Relaxed structures from a DFT study of acetic acid adsorbed on hydroxylated β-Ga2O3(010), with 5.8 terminal OH and 5.8 bridging OH per nm²

They can include metastable forms and reference structures, such as a clean host or a free molecule. Learned potentials proposed many of the starting structures, and made any amorphous part.

A slab (Ga48H32O88), relaxed in r2SCAN+rVV10 with the first 64 atoms held:
168
Lattice="11.595 0 0 -2.9132 11.8541 0 0 0 29" pbc="T T F"
H 0.086 2.013 5
H 5.877 2.017 5.003
H 3.481 5.823 5.08
H 9.279 5.826 5.08
H 0.776 6.104 5.14
H 6.575 6.106 5.142
H 3.143 9.469 5.338
H 8.938 9.467 5.337
O 2.661 6.245 5.365
O 8.458 6.245 5.366
O -0.102 5.953 5.536
O 5.697 5.956 5.538
O 2.764 10.25 5.752
O 8.56 10.249 5.751
O -0.211 1.915 5.909
O 5.583 1.913 5.912
H -0.789 7.461 6.334
H 5.008 7.463 6.335
H 4.661 0.448 6.402
H 10.461 0.448 6.402
H -1.98 11.414 6.382
H 3.818 11.414 6.382
H 4.384 3.201 6.571
H 10.173 3.206 6.567
Ga 0.117 4.928 7.009
Ga 5.914 4.929 7.009
Ga 2.827 6.977 6.999
Ga 8.624 6.977 7
O 1.466 0.061 7.066
O 7.263 0.061 7.067
O -1.32 7.886 7.054
O 4.476 7.888 7.054
O 1.3 11.826 7.138
O 7.098 11.827 7.137
O 1.547 3.789 7.156
O 7.344 3.789 7.156
O 4.306 3.982 7.152
O 10.102 3.982 7.155
O 1.374 8.075 7.207
O 7.172 8.075 7.207
Ga 1.709 9.922 7.244
Ga 7.506 9.922 7.244
Ga 1.116 1.959 7.26
Ga 6.912 1.959 7.261
Ga 2.921 4.041 8.534
Ga 8.717 4.042 8.535
Ga 4.236 1.048 8.644
Ga 10.034 1.049 8.644
O 2.686 2.036 8.598
O 8.483 2.036 8.598
O 0.06 5.902 8.586
O 5.857 5.903 8.587
O 2.857 5.961 8.554
O 8.654 5.961 8.554
Ga -0.029 7.827 8.558
Ga 5.768 7.827 8.558
O 0.17 9.835 8.603
O 5.967 9.835 8.604
Ga -1.381 10.825 8.586
Ga 4.416 10.825 8.587
O 2.834 9.941 8.747
O 8.632 9.941 8.747
O 0.025 1.931 8.768
O 5.823 1.93 8.769
O 4.15 3.978 10.047
O 9.947 3.978 10.047
O -1.294 7.88 10.039
O 4.504 7.88 10.04
O 1.541 3.847 10.133
O 7.339 3.847 10.133
Ga -0.035 4.837 10.068
Ga 5.762 4.838 10.068
Ga 2.897 7.002 10.073
Ga 8.694 7.002 10.074
O 1.33 8.014 10.139
O 7.128 8.014 10.139
O 4.275 0.048 10.188
O 10.073 0.049 10.188
Ga 1.329 1.868 10.22
Ga 7.128 1.868 10.22
Ga 1.55 9.993 10.213
Ga 7.347 9.993 10.213
O -1.401 11.814 10.157
O 4.396 11.813 10.158
Ga 2.984 4.042 11.561
Ga 8.782 4.042 11.561
O 0.049 5.902 11.568
O 5.846 5.902 11.568
O 2.814 5.959 11.592
O 8.612 5.959 11.592
Ga -0.127 7.819 11.564
Ga 5.67 7.819 11.564
O 0.09 9.8 11.648
O 5.888 9.8 11.648
Ga 4.354 1.064 11.733
Ga 10.151 1.064 11.733
O 0.173 1.922 11.743
O 5.97 1.922 11.743
O 2.776 2.06 11.659
O 8.574 2.06 11.659
O 2.707 9.941 11.747
O 8.504 9.941 11.747
Ga -1.478 10.813 11.714
Ga 4.319 10.813 11.715
O 4.293 4.007 13
O 10.09 4.008 13
O -1.415 7.843 13.019
O 4.382 7.843 13.019
Ga 0.083 4.893 13.086
Ga 5.88 4.893 13.086
Ga 2.798 6.956 13.138
Ga 8.596 6.956 13.138
O 1.638 3.91 13.169
O 7.436 3.91 13.17
O 1.244 7.944 13.162
O 7.042 7.943 13.162
Ga 1.442 9.958 13.232
Ga 7.239 9.958 13.232
O 4.263 0.032 13.253
O 10.06 0.032 13.253
Ga 1.409 1.896 13.259
Ga 7.207 1.896 13.259
O -1.437 11.827 13.265
O 4.36 11.828 13.266
Ga 3.212 3.994 14.514
Ga 9.009 3.994 14.515
Ga -0.298 7.849 14.529
Ga 5.499 7.848 14.529
O 0.019 1.967 14.642
O 5.817 1.967 14.642
O 2.781 2.165 14.635
O 8.579 2.166 14.635
O 0.108 5.951 14.609
O 5.906 5.951 14.609
O 0.039 9.694 14.583
O 5.836 9.694 14.583
O 2.858 5.887 14.678
O 8.656 5.887 14.678
O 2.737 9.89 14.741
O 8.534 9.889 14.74
Ga 4.208 1.023 14.82
Ga 10.005 1.023 14.82
Ga -1.409 10.798 14.809
Ga 4.389 10.798 14.81
H -0.042 2.747 15.224
H 5.756 2.746 15.225
H -0.347 5.465 15.337
H 5.451 5.464 15.337
H 3.391 6.395 15.359
H 9.188 6.395 15.36
H 2.204 10.308 15.46
H 8.001 10.305 15.46
O 4.534 4.043 15.868
O 10.333 4.043 15.868
O -1.352 7.517 16.022
O 4.444 7.517 16.021
O 1.518 11.847 16.285
O 7.317 11.847 16.285
H -1.729 8.298 16.437
H 4.058 8.297 16.43
O -1.245 11.527 16.443
O 4.554 11.529 16.443
H 0.843 0.083 16.732
H 6.643 0.087 16.732
H 0.644 11.689 16.683
H 6.442 11.69 16.684
H 4.232 4.019 16.78
H 10.031 4.019 16.78

A slab (C2Ga48H36O90), relaxed in r2SCAN+rVV10 with the first 64 atoms held:
176
Lattice="11.595 0 0 -2.9132 11.8541 0 0 0 33" pbc="T T F"
H 0.086 2.013 5
H 5.877 2.017 5.003
H 3.481 5.823 5.08
H 9.279 5.826 5.08
H 0.776 6.104 5.14
H 6.575 6.106 5.142
H 3.143 9.469 5.338
H 8.938 9.467 5.337
O 2.661 6.245 5.365
O 8.458 6.245 5.366
O -0.102 5.953 5.536
O 5.697 5.956 5.538
O 2.764 10.25 5.752
O 8.56 10.249 5.751
O -0.211 1.915 5.909
O 5.583 1.913 5.912
H -0.789 7.461 6.334
H 5.008 7.463 6.335
H 4.661 0.448 6.402
H 10.461 0.448 6.402
H -1.98 11.414 6.382
H 3.818 11.414 6.382
H 4.384 3.201 6.571
H 10.173 3.206 6.567
Ga 0.117 4.928 7.009
Ga 5.914 4.929 7.009
Ga 2.827 6.977 6.999
Ga 8.624 6.977 7
O 1.466 0.061 7.066
O 7.263 0.061 7.067
O -1.32 7.886 7.054
O 4.476 7.888 7.054
O 1.3 11.826 7.138
O 7.098 11.827 7.137
O 1.547 3.789 7.156
O 7.344 3.789 7.156
O 4.306 3.982 7.152
O 10.102 3.982 7.155
O 1.374 8.075 7.207
O 7.172 8.075 7.207
Ga 1.709 9.922 7.244
Ga 7.506 9.922 7.244
Ga 1.116 1.959 7.26
Ga 6.912 1.959 7.261
Ga 2.921 4.041 8.534
Ga 8.717 4.042 8.535
Ga 4.236 1.048 8.644
Ga 10.034 1.049 8.644
O 2.686 2.036 8.598
O 8.483 2.036 8.598
O 0.06 5.902 8.586
O 5.857 5.903 8.587
O 2.857 5.961 8.554
O 8.654 5.961 8.554
Ga -0.029 7.827 8.558
Ga 5.768 7.827 8.558
O 0.17 9.835 8.603
O 5.967 9.835 8.604
Ga -1.381 10.825 8.586
Ga 4.416 10.825 8.587
O 2.834 9.941 8.747
O 8.632 9.941 8.747
O 0.025 1.931 8.768
O 5.823 1.93 8.769
O -1.292 7.881 10.04
O 4.508 7.88 10.043
O 1.546 3.849 10.135
O 7.335 3.855 10.134
O 4.148 3.985 10.063
O 9.944 3.984 10.051
Ga -0.031 4.835 10.07
Ga 5.757 4.851 10.084
Ga 2.901 6.998 10.074
Ga 8.696 7.006 10.068
O 1.329 8.003 10.134
O 7.127 8.015 10.141
O 4.283 0.041 10.183
O 10.07 0.052 10.191
Ga 1.333 1.875 10.215
Ga 7.124 1.878 10.216
Ga 1.547 9.983 10.206
Ga 7.346 9.995 10.212
O -1.398 11.814 10.153
O 4.389 11.822 10.15
O 2.783 2.05 11.64
O 8.57 2.067 11.648
Ga 2.997 4.045 11.601
Ga 8.772 4.059 11.562
O 0.041 5.887 11.581
O 5.833 5.899 11.599
O 2.821 5.966 11.597
O 8.604 5.974 11.591
Ga -0.122 7.802 11.564
Ga 5.675 7.82 11.57
O 0.098 9.79 11.638
O 5.896 9.81 11.646
Ga 4.354 1.055 11.724
Ga 10.155 1.074 11.731
O 0.18 1.921 11.741
O 5.958 1.942 11.75
O 2.715 9.914 11.73
O 8.503 9.945 11.744
Ga -1.472 10.798 11.698
Ga 4.317 10.801 11.688
O 10.057 4.006 13.013
O -1.41 7.859 13.018
O 4.39 7.886 13.022
O 4.24 4.011 13.084
Ga 0.067 4.855 13.094
Ga 5.827 4.882 13.127
Ga 2.819 6.968 13.135
Ga 8.591 6.984 13.126
O 4.316 0 13.231
Ga 1.458 1.872 13.23
Ga 7.226 1.906 13.22
O 1.633 3.898 13.166
O 7.407 3.919 13.176
O 1.246 7.937 13.156
O 7.039 7.976 13.167
Ga 1.448 9.932 13.213
Ga 7.245 9.987 13.231
O -1.41 11.805 13.246
O 4.378 11.829 13.223
O 10.091 0.062 13.27
O 2.869 2.099 14.546
Ga 8.959 4.018 14.523
Ga -0.289 7.836 14.526
Ga 5.509 7.874 14.531
O 0.073 2.007 14.618
O 8.58 2.158 14.599
Ga 3.066 4.007 14.634
O 0.09 5.934 14.601
O 5.904 5.978 14.628
O 0.06 9.688 14.588
O 5.852 9.732 14.614
O 2.887 5.949 14.677
O 8.63 5.931 14.662
O 2.761 9.867 14.738
O 8.548 9.898 14.738
Ga 4.269 0.986 14.793
Ga 10.053 1.096 14.818
O 5.916 1.939 14.775
Ga -1.386 10.798 14.8
Ga 4.39 10.815 14.766
H 0.297 2.653 15.311
H 9.178 6.421 15.339
H -0.319 5.449 15.351
H 5.426 5.526 15.359
H 3.403 6.458 15.365
H 2.202 10.277 15.441
H 6.496 1.515 15.45
H 8.016 10.293 15.462
H 5.142 3.389 15.747
O 4.498 4.09 15.954
O 10.13 4.056 15.974
O -1.326 7.521 16.035
O 4.477 7.566 16.044
O 1.649 3.872 16.137
O 10.248 0.08 16.305
O 1.524 11.809 16.278
O 4.38 11.842 16.271
H -1.696 8.31 16.442
H 4.042 8.344 16.403
O -1.257 11.552 16.432
H 0.8 0.037 16.724
H 0.642 11.687 16.673
H 3.541 11.724 16.743
H 6.469 11.805 16.721
H 9.74 4.396 16.784
H 3.793 3.8 17.072
C 1.886 3.548 17.328
H -0.017 2.644 17.681
O 3.061 3.542 17.842
C 0.761 3.17 18.233
H 0.32 4.089 18.626
H 1.129 2.578 19.068

A slab (C2Ga48H36O90), relaxed in r2SCAN+rVV10 with the first 64 atoms held:
176
Lattice="11.595 0 0 -2.9132 11.8541 0 0 0 33" pbc="T T F"
H 0.086 2.013 5
H 5.877 2.017 5.003
H 3.481 5.823 5.08
H 9.279 5.826 5.08
H 0.776 6.104 5.14
H 6.575 6.106 5.142
H 3.143 9.469 5.338
H 8.938 9.467 5.337
O 2.661 6.245 5.365
O 8.458 6.245 5.366
O -0.102 5.953 5.536
O 5.697 5.956 5.538
O 2.764 10.25 5.752
O 8.56 10.249 5.751
O -0.211 1.915 5.909
O 5.583 1.913 5.912
H -0.789 7.461 6.334
H 5.008 7.463 6.335
H 4.661 0.448 6.402
H 10.461 0.448 6.402
H -1.98 11.414 6.382
H 3.818 11.414 6.382
H 4.384 3.201 6.571
H 10.173 3.206 6.567
Ga 0.117 4.928 7.009
Ga 5.914 4.929 7.009
Ga 2.827 6.977 6.999
Ga 8.624 6.977 7
O 1.466 0.061 7.066
O 7.263 0.061 7.067
O -1.32 7.886 7.054
O 4.476 7.888 7.054
O 1.3 11.826 7.138
O 7.098 11.827 7.137
O 1.547 3.789 7.156
O 7.344 3.789 7.156
O 4.306 3.982 7.152
O 10.102 3.982 7.155
O 1.374 8.075 7.207
O 7.172 8.075 7.207
Ga 1.709 9.922 7.244
Ga 7.506 9.922 7.244
Ga 1.116 1.959 7.26
Ga 6.912 1.959 7.261
Ga 2.921 4.041 8.534
Ga 8.717 4.042 8.535
Ga 4.236 1.048 8.644
Ga 10.034 1.049 8.644
O 2.686 2.036 8.598
O 8.483 2.036 8.598
O 0.06 5.902 8.586
O 5.857 5.903 8.587
O 2.857 5.961 8.554
O 8.654 5.961 8.554
Ga -0.029 7.827 8.558
Ga 5.768 7.827 8.558
O 0.17 9.835 8.603
O 5.967 9.835 8.604
Ga -1.381 10.825 8.586
Ga 4.416 10.825 8.587
O 2.834 9.941 8.747
O 8.632 9.941 8.747
O 0.025 1.931 8.768
O 5.823 1.93 8.769
O -1.292 7.88 10.042
O 4.506 7.877 10.04
O 1.543 3.852 10.135
O 7.338 3.85 10.137
O 4.144 3.985 10.067
O 9.945 3.979 10.057
Ga -0.035 4.837 10.07
Ga 5.758 4.841 10.077
Ga 2.9 7 10.071
Ga 8.696 7.003 10.068
O 1.331 8.01 10.137
O 7.126 8.009 10.136
O -1.403 11.822 10.147
O 4.277 0.046 10.185
O 10.074 0.048 10.186
Ga 1.331 1.881 10.215
Ga 7.124 1.875 10.223
Ga 1.552 9.989 10.212
Ga 7.343 9.99 10.207
O 4.394 11.82 10.156
O 2.778 2.059 11.648
Ga 8.777 4.043 11.575
Ga 2.99 4.053 11.607
O 0.032 5.891 11.58
O 5.834 5.89 11.589
O 2.805 5.972 11.595
O 8.61 5.958 11.584
Ga -0.118 7.81 11.563
Ga 5.673 7.812 11.565
O 0.095 9.794 11.64
O 5.89 9.805 11.637
Ga 4.357 1.069 11.722
Ga 10.148 1.066 11.725
O 0.164 1.938 11.741
O 8.57 2.065 11.661
O 2.715 9.937 11.739
O 8.51 9.927 11.733
Ga -1.474 10.799 11.683
Ga 4.322 10.815 11.709
O 5.967 1.939 11.751
O 10.064 4 13.044
O -1.398 7.834 13.027
O 4.389 7.873 13.016
O 4.225 4.03 13.092
Ga 0.067 4.856 13.089
Ga 5.83 4.875 13.116
Ga 2.807 6.981 13.127
Ga 8.592 6.972 13.111
O 7.042 7.957 13.14
O 4.286 0.021 13.233
O 10.071 0.027 13.241
Ga 1.436 1.895 13.219
O 1.627 3.903 13.167
O 7.413 3.913 13.204
O 1.251 7.978 13.161
Ga 1.45 9.962 13.226
Ga 7.238 9.957 13.211
O -1.414 11.816 13.22
Ga 7.221 1.902 13.267
O 4.367 11.832 13.26
Ga -0.284 7.857 14.528
Ga 5.504 7.856 14.528
O 2.8 2.121 14.598
O 8.629 2.162 14.616
Ga 8.967 4.019 14.557
O 0.089 5.947 14.587
O 5.915 5.976 14.61
O 0.036 9.71 14.613
O 5.851 9.701 14.58
O 0.091 1.939 14.689
O 5.859 1.946 14.68
Ga 3.09 4.012 14.667
O 8.658 5.937 14.652
O 2.856 5.97 14.681
O 2.743 9.909 14.745
O 8.545 9.867 14.733
Ga 4.24 1.023 14.785
Ga 10.043 1.027 14.806
Ga -1.42 10.81 14.767
Ga 4.404 10.805 14.802
H 5.728 2.766 15.202
H 5.454 5.474 15.326
H 0.65 5.568 15.286
H 9.21 6.459 15.305
H 0.641 1.588 15.416
H 3.39 6.479 15.359
H 7.992 10.292 15.432
H 2.211 10.316 15.467
O 4.605 4.043 15.835
O -1.319 7.5 16.041
O 4.469 7.556 16.042
O 1.592 4.141 16.139
O 9.844 4.122 16.224
O 4.383 0.01 16.28
O -1.425 11.807 16.292
O 7.336 11.819 16.262
H -1.744 8.273 16.423
H 4.103 8.347 16.448
O 4.596 11.521 16.441
H 9.944 5.048 16.479
H 6.751 0.2 16.703
H -2.296 11.744 16.716
H 0.589 11.701 16.651
H 6.454 11.685 16.659
H -0.693 3.553 16.807
H 4.401 4.116 16.77
C 1.307 3.373 17.093
H 3.095 2.236 17.276
O 0.104 3.112 17.436
C 2.373 2.733 17.923
H 2.891 3.513 18.487
H 1.944 2.014 18.615

A slab (C2Ga48H36O90), relaxed in r2SCAN+rVV10 with the first 64 atoms held:
176
Lattice="11.595 0 0 -2.9132 11.8541 0 0 0 33" pbc="T T F"
H 0.086 2.013 5
H 5.877 2.017 5.003
H 3.481 5.823 5.08
H 9.279 5.826 5.08
H 0.776 6.104 5.14
H 6.575 6.106 5.142
H 3.143 9.469 5.338
H 8.938 9.467 5.337
O 2.661 6.245 5.365
O 8.458 6.245 5.366
O -0.102 5.953 5.536
O 5.697 5.956 5.538
O 2.764 10.25 5.752
O 8.56 10.249 5.751
O -0.211 1.915 5.909
O 5.583 1.913 5.912
H -0.789 7.461 6.334
H 5.008 7.463 6.335
H 4.661 0.448 6.402
H 10.461 0.448 6.402
H -1.98 11.414 6.382
H 3.818 11.414 6.382
H 4.384 3.201 6.571
H 10.173 3.206 6.567
Ga 0.117 4.928 7.009
Ga 5.914 4.929 7.009
Ga 2.827 6.977 6.999
Ga 8.624 6.977 7
O 1.466 0.061 7.066
O 7.263 0.061 7.067
O -1.32 7.886 7.054
O 4.476 7.888 7.054
O 1.3 11.826 7.138
O 7.098 11.827 7.137
O 1.547 3.789 7.156
O 7.344 3.789 7.156
O 4.306 3.982 7.152
O 10.102 3.982 7.155
O 1.374 8.075 7.207
O 7.172 8.075 7.207
Ga 1.709 9.922 7.244
Ga 7.506 9.922 7.244
Ga 1.116 1.959 7.26
Ga 6.912 1.959 7.261
Ga 2.921 4.041 8.534
Ga 8.717 4.042 8.535
Ga 4.236 1.048 8.644
Ga 10.034 1.049 8.644
O 2.686 2.036 8.598
O 8.483 2.036 8.598
O 0.06 5.902 8.586
O 5.857 5.903 8.587
O 2.857 5.961 8.554
O 8.654 5.961 8.554
Ga -0.029 7.827 8.558
Ga 5.768 7.827 8.558
O 0.17 9.835 8.603
O 5.967 9.835 8.604
Ga -1.381 10.825 8.586
Ga 4.416 10.825 8.587
O 2.834 9.941 8.747
O 8.632 9.941 8.747
O 0.025 1.931 8.768
O 5.823 1.93 8.769
O 9.951 3.978 10.046
O -1.289 7.882 10.036
O 1.545 3.85 10.137
O 7.338 3.854 10.126
O 4.152 3.987 10.052
Ga -0.033 4.839 10.072
Ga 5.763 4.854 10.086
Ga 2.904 6.999 10.073
Ga 8.695 7.011 10.066
O 4.512 7.874 10.058
O 1.333 8.011 10.138
O 7.127 8.012 10.146
O 4.277 0.043 10.185
O 10.069 0.046 10.185
Ga 1.328 1.872 10.22
Ga 7.124 1.876 10.212
Ga 1.55 9.987 10.209
Ga 7.344 9.986 10.214
O -1.401 11.815 10.155
O 4.389 11.819 10.151
O 8.569 2.066 11.645
Ga 2.991 4.044 11.571
Ga 8.778 4.053 11.553
O 0.056 5.901 11.575
O 5.844 5.895 11.605
O 2.826 5.965 11.598
O 8.616 5.964 11.579
Ga -0.12 7.815 11.559
Ga 5.667 7.814 11.609
O 0.091 9.803 11.645
O 5.891 9.799 11.642
Ga 4.346 1.063 11.721
Ga 10.148 1.071 11.721
O 0.171 1.922 11.742
O 5.951 1.944 11.732
O 2.772 2.059 11.654
O 2.711 9.925 11.745
Ga -1.483 10.813 11.709
Ga 4.321 10.801 11.693
O 8.5 9.946 11.75
O 4.276 3.973 13.022
O 10.089 4.003 12.998
O -1.421 7.852 12.995
O 7.423 3.913 13.148
Ga 0.078 4.901 13.102
Ga 5.85 4.885 13.137
Ga 2.836 6.992 13.125
Ga 8.592 6.957 13.123
O 4.434 7.849 13.093
O 4.282 0.027 13.243
O 10.066 0.045 13.243
Ga 7.203 1.916 13.213
O 1.617 3.893 13.187
O 1.251 7.952 13.162
O 7.051 7.953 13.187
Ga 1.429 9.948 13.218
Ga 7.229 9.97 13.232
O 4.356 11.847 13.215
Ga 1.415 1.897 13.255
O -1.422 11.834 13.256
Ga 3.176 3.997 14.542
Ga 8.983 3.994 14.497
Ga -0.337 7.854 14.521
O 2.813 2.145 14.626
O 8.571 2.16 14.613
O 2.783 5.888 14.623
O 8.616 5.866 14.643
O 0.069 5.967 14.629
O 0.037 9.695 14.583
O 5.813 9.752 14.556
O 0.044 1.942 14.681
O 5.888 1.982 14.726
O 5.792 5.9 14.677
Ga 5.612 7.843 14.66
O 8.543 9.946 14.745
Ga 4.254 1.037 14.795
Ga 10.007 1.03 14.806
O 2.726 9.91 14.774
Ga -1.39 10.826 14.809
Ga 4.38 10.837 14.759
H -0.052 2.75 15.22
H -0.403 5.473 15.341
H 9.123 6.396 15.334
H 6.457 1.619 15.438
H 5.292 5.393 15.376
H 3.253 6.351 15.355
H 7.997 10.348 15.461
H 2.175 10.387 15.45
H 3.494 8.456 15.71
O 10.31 4.036 15.852
O -1.502 7.583 15.949
O 4.152 7.779 15.947
H 9.461 8.309 16.025
O 4.202 4.298 16.058
O 6.971 7.891 16.202
O 7.297 0.005 16.267
O 10.148 0.003 16.289
O 1.53 11.847 16.27
O -1.196 11.56 16.441
H 4.581 3.512 16.459
H 1.014 0.33 16.649
H 0.636 11.701 16.639
H 6.349 11.748 16.672
H 10.015 3.982 16.765
H 3.555 11.735 16.753
H 4.841 8.154 17.091
C 6.739 8.309 17.359
O 5.553 8.444 17.846
H 8.226 9.691 17.917
H 8.7 8.009 18.132
C 7.872 8.707 18.244
H 7.553 8.78 19.28

A slab (C2Ga48H36O90), relaxed in r2SCAN+rVV10 with the first 64 atoms held:
176
Lattice="11.595 0 0 -2.9132 11.8541 0 0 0 33" pbc="T T F"
H 0.086 2.013 5
H 5.877 2.017 5.003
H 3.481 5.823 5.08
H 9.279 5.826 5.08
H 0.776 6.104 5.14
H 6.575 6.106 5.142
H 3.143 9.469 5.338
H 8.938 9.467 5.337
O 2.661 6.245 5.365
O 8.458 6.245 5.366
O -0.102 5.953 5.536
O 5.697 5.956 5.538
O 2.764 10.25 5.752
O 8.56 10.249 5.751
O -0.211 1.915 5.909
O 5.583 1.913 5.912
H -0.789 7.461 6.334
H 5.008 7.463 6.335
H 4.661 0.448 6.402
H 10.461 0.448 6.402
H -1.98 11.414 6.382
H 3.818 11.414 6.382
H 4.384 3.201 6.571
H 10.173 3.206 6.567
Ga 0.117 4.928 7.009
Ga 5.914 4.929 7.009
Ga 2.827 6.977 6.999
Ga 8.624 6.977 7
O 1.466 0.061 7.066
O 7.263 0.061 7.067
O -1.32 7.886 7.054
O 4.476 7.888 7.054
O 1.3 11.826 7.138
O 7.098 11.827 7.137
O 1.547 3.789 7.156
O 7.344 3.789 7.156
O 4.306 3.982 7.152
O 10.102 3.982 7.155
O 1.374 8.075 7.207
O 7.172 8.075 7.207
Ga 1.709 9.922 7.244
Ga 7.506 9.922 7.244
Ga 1.116 1.959 7.26
Ga 6.912 1.959 7.261
Ga 2.921 4.041 8.534
Ga 8.717 4.042 8.535
Ga 4.236 1.048 8.644
Ga 10.034 1.049 8.644
O 2.686 2.036 8.598
O 8.483 2.036 8.598
O 0.06 5.902 8.586
O 5.857 5.903 8.587
O 2.857 5.961 8.554
O 8.654 5.961 8.554
Ga -0.029 7.827 8.558
Ga 5.768 7.827 8.558
O 0.17 9.835 8.603
O 5.967 9.835 8.604
Ga -1.381 10.825 8.586
Ga 4.416 10.825 8.587
O 2.834 9.941 8.747
O 8.632 9.941 8.747
O 0.025 1.931 8.768
O 5.823 1.93 8.769
O 4.514 7.881 10.044
O 1.539 3.849 10.132
O 7.336 3.856 10.135
O 4.144 3.976 10.058
O 9.937 3.986 10.056
Ga -0.04 4.836 10.063
Ga 5.754 4.838 10.073
Ga 2.902 7.011 10.063
Ga 8.701 6.993 10.083
O -1.29 7.879 10.056
O 1.33 8.011 10.138
O 7.133 8.007 10.137
O 4.274 0.047 10.185
O 10.079 0.047 10.19
Ga 1.326 1.874 10.218
Ga 7.13 1.869 10.217
Ga 1.546 9.989 10.209
Ga 7.355 9.99 10.213
O -1.402 11.816 10.155
O 4.398 11.813 10.154
O 8.561 2.053 11.642
Ga 2.979 4.048 11.584
Ga 8.757 4.048 11.572
O 0.03 5.894 11.567
O 5.843 5.887 11.583
O 2.818 5.966 11.576
O 8.628 5.978 11.622
Ga -0.121 7.814 11.581
Ga 5.701 7.807 11.562
O 0.098 9.795 11.642
O 5.909 9.798 11.646
Ga 4.351 1.075 11.719
Ga 10.143 1.069 11.733
O 0.164 1.933 11.74
O 5.962 1.938 11.735
O 2.771 2.061 11.653
O 2.715 9.941 11.733
O 8.524 9.916 11.741
Ga -1.469 10.808 11.705
Ga 4.333 10.797 11.7
O 10.03 3.968 13.018
O 4.419 7.865 13.012
O 4.234 4.033 13.062
Ga 0.03 4.824 13.05
Ga 5.842 4.877 13.11
Ga 2.846 6.967 13.105
O -1.339 7.836 13.123
O 1.304 7.972 13.148
O 4.276 0.055 13.243
Ga 1.423 1.887 13.237
Ga 7.193 1.875 13.245
O 1.623 3.913 13.157
O 7.403 3.899 13.19
Ga 8.649 6.986 13.168
O 7.07 7.94 13.165
Ga 1.468 9.997 13.219
Ga 7.258 9.955 13.225
O 4.361 11.808 13.246
O 10.1 0.029 13.256
O -1.435 11.821 13.252
Ga 8.945 3.946 14.545
O -0.025 5.894 14.539
Ga -0.074 7.841 14.541
Ga 5.526 7.852 14.532
O 0.016 2.036 14.602
O 8.563 2.086 14.58
O 2.759 2.155 14.63
Ga 3.101 4.019 14.593
O 5.908 5.954 14.623
O 0.073 9.733 14.555
O 5.872 9.701 14.594
O 5.813 1.968 14.651
O 8.666 5.897 14.687
O 2.83 5.955 14.662
O 8.574 9.831 14.719
O 2.757 9.916 14.743
Ga 4.198 1.042 14.813
Ga 10.037 1.037 14.816
Ga -1.396 10.787 14.794
Ga 4.42 10.807 14.804
H 5.74 2.764 15.209
H 0.539 5.482 15.234
H 5.43 5.477 15.343
H 3.369 6.457 15.345
H 0.309 2.541 15.373
H 9.304 6.151 15.368
H 8.044 10.174 15.467
H 2.221 10.34 15.456
O 4.491 4.063 15.878
O 4.446 7.545 16.015
O 9.786 3.98 16.184
O 1.282 4.347 16.199
O 4.406 0.008 16.282
O 10.291 0.072 16.323
O -0.194 7.597 16.381
H 4.058 8.335 16.402
O -1.29 11.54 16.428
O 4.599 11.534 16.44
H 6.711 0.145 16.71
H 0.616 11.708 16.673
H 6.5 11.736 16.7
H -2.169 11.81 16.729
H 9.336 3.376 16.784
H 4.215 4.087 16.797
H -0.158 8.429 16.864
H 0.196 6.317 17.193
C 0.889 4.464 17.373
O 0.361 5.544 17.855
H 1.744 2.62 18.016
H 0.012 2.805 18.299
C 0.975 3.323 18.33
H 1.136 3.668 19.349
